Relaxed surfaces of PdBr12Bi8O8 (C2/m)

Miller indices refer to the conventional cell with roughly a = 11.1 Å, b = 11.1 Å, c = 11.0 Å, beta = 104.6°. A slab's termination, or an adsorbate's site, needn't be the most stable one. Unless it was free, the lattice is the bulk crystal's, which may come from another functional.

A (001) slab (8 Bi, 12 Br, 8 O and 1 Pd atoms), relaxed in r2SCAN+rVV10 with the first 16 atoms held:
29
Lattice="7.8864 0 0 -0.0066 7.8864 0 0 0 22.4808" pbc="T T F"
O 3.939 1.999 10.027
O 1.996 3.941 10.027
O 1.967 0.015 10.064
O 0.014 1.967 10.064
O 5.893 3.973 10.064
O 3.968 5.896 10.064
O 7.865 5.928 10.1
O 5.921 7.87 10.1
Bi 2.011 2.012 11.276
Bi 5.876 2.013 11.283
Bi 2.008 5.877 11.283
Bi 5.872 5.877 11.371
Br 0.014 0.014 12.791
Br 3.946 0.008 12.758
Br 0.004 3.946 12.758
Br 3.949 3.953 12.897
Br 5.912 5.917 7.235
Br 1.98 1.982 7.254
Br 5.915 1.982 7.264
Br 1.977 5.917 7.264
Bi 3.954 3.957 8.763
Bi 7.876 3.958 8.846
Bi 3.952 7.879 8.846
Bi 7.873 7.88 8.858
Pd 0.003 0.003 15.245
Br 6.156 6.161 15.342
Br 1.725 1.726 15.401
Br 6.167 1.729 15.379
Br 1.724 6.169 15.379

A (021) slab (24 Bi, 36 Br, 24 O and 3 Pd atoms), relaxed in r2SCAN+rVV10:
87
Lattice="11.1484 0 0 2.7717 11.7341 0 0 0 28.664" pbc="T T F"
Br 11.149 1.362 7.04
Br 2.78 9.732 7.914
Br 2.835 3.719 8.166
Br 8.295 3.702 8.192
Bi 5.646 8.487 8.215
Bi 11.053 8.503 8.196
O 6.9 6.773 8.403
O 9.807 6.775 8.377
O 12.433 6.83 8.446
O 4.267 6.828 8.471
Br 8.357 9.83 8.504
Bi 11.145 5.036 8.839
Bi 5.565 5.026 8.898
Br 8.656 0.038 9.114
Br 2.492 0.062 9.137
Pd 11.148 0.092 9.168
Bi 8.367 7.041 10.004
Bi 2.762 7.038 10.068
Br 5.558 2.134 10.536
Br 11.134 2.199 10.463
O 1.383 5.25 10.686
O 4.174 5.292 10.74
O 6.925 5.308 10.746
O 9.785 5.263 10.692
Br 5.593 8.6 10.902
Br 11.109 8.593 10.887
Bi 2.851 3.497 11.174
Bi 8.286 3.551 11.224
Br 2.769 10.642 11.366
Br 8.347 10.366 12.202
Bi 11.202 5.593 12.552
Bi 5.497 5.67 12.592
Br 2.763 0.867 12.979
Br 8.37 0.873 12.965
O 1.394 3.888 13.087
O 4.176 3.919 13.101
O 6.933 3.942 13.122
O 9.762 3.915 13.103
Br 8.367 6.939 13.197
Br 2.779 7.056 13.366
Bi 5.569 2.179 13.678
Bi 11.145 2.126 13.761
Br 5.851 9.061 14.327
Pd 8.346 9.082 14.332
Br 10.841 9.103 14.337
Bi 2.775 4.303 14.903
Bi 8.351 4.251 14.986
Br 2.765 11.107 15.298
O 6.987 2.487 15.542
Br 8.325 11.225 15.467
O 1.377 2.541 15.577
O 4.158 2.514 15.561
O 9.744 2.51 15.563
Br 5.55 5.557 15.698
Br 11.157 5.562 15.685
Bi 2.718 0.837 16.112
Bi 8.423 0.759 16.072
Br 8.345 7.797 16.462
Br 2.775 7.521 17.298
Bi 5.634 2.878 17.44
Bi 11.069 2.932 17.49
Br 5.583 9.57 17.777
Br 11.099 9.563 17.762
O 6.995 1.121 17.918
O 9.746 1.137 17.924
O 1.388 1.179 17.978
O 4.135 1.166 17.972
Br 8.362 4.295 18.128
Br 2.786 4.231 18.201
Bi 2.781 11.126 18.596
Bi 8.325 11.122 18.66
Pd 2.772 6.337 19.496
Br 11.428 6.367 19.527
Br 5.264 6.391 19.55
Bi 2.775 1.394 19.825
Bi 8.355 1.403 19.766
Br 8.334 8.334 20.16
O 4.259 11.333 20.218
O 12.425 11.335 20.193
O 6.885 11.388 20.287
O 9.792 11.39 20.261
Bi 11.045 9.677 20.449
Br 5.625 2.727 20.472
Br 11.085 2.711 20.498
Bi 5.639 9.66 20.468
Br 2.764 8.432 20.75
Br 2.771 5.067 21.624

A (112) slab (24 Bi, 36 Br, 24 O and 3 Pd atoms), relaxed in r2SCAN+rVV10 with the first 48 atoms held:
87
Lattice="7.8864 0 0 -1.9675 20.5382 0 0 0 30.022" pbc="T T F"
O 5.904 19.655 11.578
Br 1.771 8.342 12.143
Br 6.13 8.33 12.12
O 0 17.931 12.538
O 3.96 17.977 12.554
Bi 0.047 20.294 12.576
Bi 3.912 20.338 12.652
Br 0.011 2.166 12.88
Br 3.956 2.231 13.003
Pd 0.007 6.818 13.029
Br 3.944 11.405 13.055
Br 0.002 11.469 13.178
Bi 2.021 13.836 13.406
Bi 5.885 13.88 13.482
O 1.972 16.197 13.504
O 5.932 16.243 13.52
Br 1.77 5.305 13.938
Br 6.129 5.294 13.915
O 0.028 14.519 14.48
O 3.925 14.509 14.528
Bi 0.043 16.814 14.591
Bi 3.908 16.817 14.597
Br 1.979 19.292 14.864
Br 5.932 19.303 14.895
Br -0.007 8.053 15.127
Br 3.947 8.064 15.158
Bi 2.017 10.539 15.425
Bi 5.882 10.542 15.431
O 2 12.847 15.494
O 5.897 12.837 15.542
Br 1.764 1.524 16.107
Br 6.123 1.512 16.084
O -0.007 11.113 16.502
O 3.954 11.159 16.518
Bi 0.04 13.476 16.54
Bi 3.905 13.52 16.615
Br 5.923 15.887 16.844
Pd 0 0 16.993
Br 3.937 4.587 17.019
Br 1.982 15.951 16.967
Br -0.004 4.652 17.142
Bi 2.014 7.018 17.37
Bi 5.878 7.062 17.446
O 1.965 9.379 17.468
O 5.926 9.425 17.484
Br -0.205 19.026 17.902
Br 4.155 19.014 17.879
O 0.022 7.701 18.444
Br 5.968 1.208 7.379
Br 6.202 13.842 7.771
Br 1.696 13.851 7.771
Pd 0.01 12.535 8.854
Br 0.026 18.269 9.128
Br 3.961 18.29 9.127
Bi 4.066 0.3 9.424
Bi 7.862 0.176 9.492
O 0.088 2.455 9.683
O 3.948 2.483 9.725
Br 1.766 11.3 9.942
Br 6.145 11.287 9.933
O 1.992 0.817 10.566
O 5.952 0.815 10.586
Bi 6.097 3.023 10.637
Bi 2.041 2.969 10.759
Br 0.028 5.667 10.842
Br 3.941 14.842 11.108
Br 0.02 14.886 11.162
Bi 1.989 17.339 11.47
Bi 5.915 17.314 11.478
O 2.011 19.715 11.531
O 3.915 7.64 18.49
Bi 0.008 10.037 18.537
Bi 3.939 10.009 18.544
Br 1.984 12.508 18.929
Br 5.903 12.506 18.928
Br -0.023 1.15 19.181
Bi 1.774 3.77 19.347
Bi 5.834 3.834 19.251
O 1.938 5.989 19.432
O 5.899 5.987 19.451
O -0.08 4.345 20.329
O 3.941 4.315 20.293
Bi 0.03 6.619 20.524
Bi 3.818 6.492 20.594
Br 1.962 9.054 20.891
Br 5.897 9.064 20.899
Br 1.924 5.621 22.657

A (11-2) slab (24 Bi, 36 Br, 24 O and 3 Pd atoms), relaxed in r2SCAN+rVV10 with the first 44 atoms held:
87
Lattice="7.8864 0 0 -1.9941 17.2261 0 0 0 30.1882" pbc="T T F"
Br 1.758 4.902 11.956
Br 6.117 4.886 11.976
O -0.027 14.145 12.427
O 3.934 14.142 12.379
Br 3.949 1.769 12.519
Br 0.004 1.681 12.626
Bi 3.881 16.475 12.648
Bi 0.016 16.471 12.653
Pd -0.007 6.313 13.012
Br -0.018 10.946 13.399
Bi 1.998 13.378 13.377
Bi 5.863 13.382 13.372
Br 3.924 10.858 13.506
O 1.945 15.711 13.646
O 5.906 15.708 13.597
Br 1.756 7.741 14.049
Br 6.116 7.725 14.069
O 1.996 0.04 14.809
O 5.893 0.087 14.799
Bi 5.872 2.396 14.894
Bi 2.008 2.343 14.964
Br 3.94 4.841 14.992
Br 0.007 4.865 14.969
Br -0.027 14.075 15.781
Br 3.927 14.099 15.759
Bi 5.859 16.597 15.787
O -0.022 1.674 15.942
Bi 1.994 16.545 15.857
O 3.968 1.627 15.952
Br 1.751 11.216 16.682
Br 6.11 11.199 16.702
O 5.921 3.229 17.105
O 1.961 3.232 17.154
Br 3.943 8.083 17.245
Bi 2.004 5.558 17.379
Bi 5.869 5.563 17.374
Br -0.002 7.994 17.352
Pd -0.013 12.627 17.738
Br 1.97 0.033 18.125
Bi -0.036 2.47 18.098
Bi 3.985 2.465 18.103
Br 3.917 17.171 18.232
O 0.007 4.795 18.323
O 3.933 4.799 18.372
Br -0.277 17.197 7.013
Br 4.222 17.188 6.988
Br 1.92 12.721 7.779
Br 5.937 12.724 7.782
Bi -0.018 10.47 8.082
Pd 0.011 1.161 8.211
Bi 3.925 9.615 8.394
O 1.754 9.579 8.988
O 6.097 9.581 8.99
Br 1.754 2.305 9.417
Br 6.138 2.288 9.406
O 3.924 10.93 10.08
O -0.016 11.114 10.151
Bi 3.928 13.305 10.216
Br 1.971 15.838 10.186
Br 5.878 15.785 10.234
Br 3.924 7.717 10.297
Bi -0.016 13.43 10.288
Br -0.02 7.689 10.986
Bi 1.903 10.219 11.126
Bi 5.947 10.223 11.127
O 1.991 12.571 11.231
O 5.861 12.563 11.223
Br 1.75 14.066 18.736
Br 6.108 14.048 18.753
O 2.001 6.384 19.525
O 5.879 6.38 19.518
Bi 1.916 8.757 19.594
Bi 5.964 8.753 19.591
Br 0 11.257 19.765
Bi 0.005 5.541 20.445
Br 3.941 11.227 20.411
Bi 3.937 5.663 20.52
Br 1.985 3.13 20.589
Br 5.896 3.12 20.585
O -0.003 7.849 20.585
O 3.94 8.024 20.648
O 1.769 9.394 21.738
O 6.109 9.392 21.738
Bi 3.941 9.335 22.33
Bi -0.004 8.514 22.642
Br 1.945 6.274 22.984
Br 5.938 6.27 22.983
